Relaxed structures: Fm-3m Au(100) on I4/mmm Ba2ZnN2(001)

2 cells of Au(100) on 1 of Ba2ZnN2(001), with [010] along [010]; the film is strained by +0.8% and +0.8% in the plane and −1.5% along its normal. The learned potential PET-MAD placed the film on the substrate, for up to three pairs of terminations. DFT then relaxed up to 6 Å on each side of the interface, with the rest of the substrate held and the rest of the film rigid, and the same atoms of each slab alone.

The interface (12 Au, 8 Ba, 8 N and 4 Zn atoms), relaxed in r2SCAN+rVV10:
32
Lattice="4.1458 0 0 0 4.1458 0 0 0 50.4" pbc="T T F"
Ba 0.011 4.144 6.787
N 2.083 2.071 7.174
Zn 2.076 2.073 8.979
N 2.069 2.079 10.797
Ba 4.143 4.145 10.937
Ba 2.073 2.073 13.371
N 0 0 13.553
Zn 0 0 15.377
N 0 0 17.201
Ba 2.073 2.073 17.383
Ba 0 0 19.828
N 2.073 2.073 20.01
Zn 2.073 2.073 21.834
N 2.073 2.073 23.659
Ba 0 0 23.84
Ba 2.072 2.103 26.347
N 4.142 4.061 26.396
Zn 4.145 0.164 28.207
N 0.003 0.629 29.924
Ba 2.071 2.289 30.582
Au 2.066 0.211 33.506
Au 4.139 2.285 33.507
Au 4.138 0.207 35.539
Au 2.066 2.279 35.543
Au 2.065 0.203 37.546
Au 4.138 2.276 37.545
Au 4.138 0.202 39.545
Au 2.065 2.275 39.545
Au 2.06 0.196 41.581
Au 4.133 2.268 41.581
Au 4.134 0.196 43.583
Au 2.061 2.269 43.583

The slab of I4/mmm Ba2ZnN2(001) alone (8 Ba, 8 N and 4 Zn atoms), relaxed in r2SCAN+rVV10:
20
Lattice="4.1458 0 0 0 4.1458 0 0 0 38.4" pbc="T T F"
Ba 0.011 4.144 7.395
N 2.083 2.071 7.782
Zn 2.076 2.073 9.588
N 2.069 2.079 11.405
Ba 4.143 4.145 11.546
Ba 2.073 2.073 13.98
N 0 0 14.161
Zn 0 0 15.986
N 0 0 17.81
Ba 2.073 2.073 17.991
Ba 0 0 20.437
N 2.073 2.073 20.618
Zn 2.073 2.073 22.443
N 2.073 2.073 24.267
Ba 0 0 24.448
Ba 2.072 2.098 26.89
N 4.143 4.07 27.062
Zn 0 0.149 28.865
N 0.005 0.553 30.634
Ba 2.075 2.25 30.965

The strained slab of Fm-3m Au(100) alone (12 Au atoms), relaxed in r2SCAN+rVV10:
12
Lattice="4.1458 0 0 0 4.1458 0 0 0 24" pbc="T T F"
Au 2.061 0.184 6.992
Au 4.135 2.258 6.992
Au 4.134 0.185 8.993
Au 2.061 2.257 8.994
Au 2.061 0.186 11
Au 4.134 2.26 10.999
Au 4.134 0.188 13.011
Au 2.061 2.26 13.011
Au 2.056 0.181 15.047
Au 4.129 2.254 15.047
Au 4.13 0.182 17.049
Au 2.057 2.255 17.049
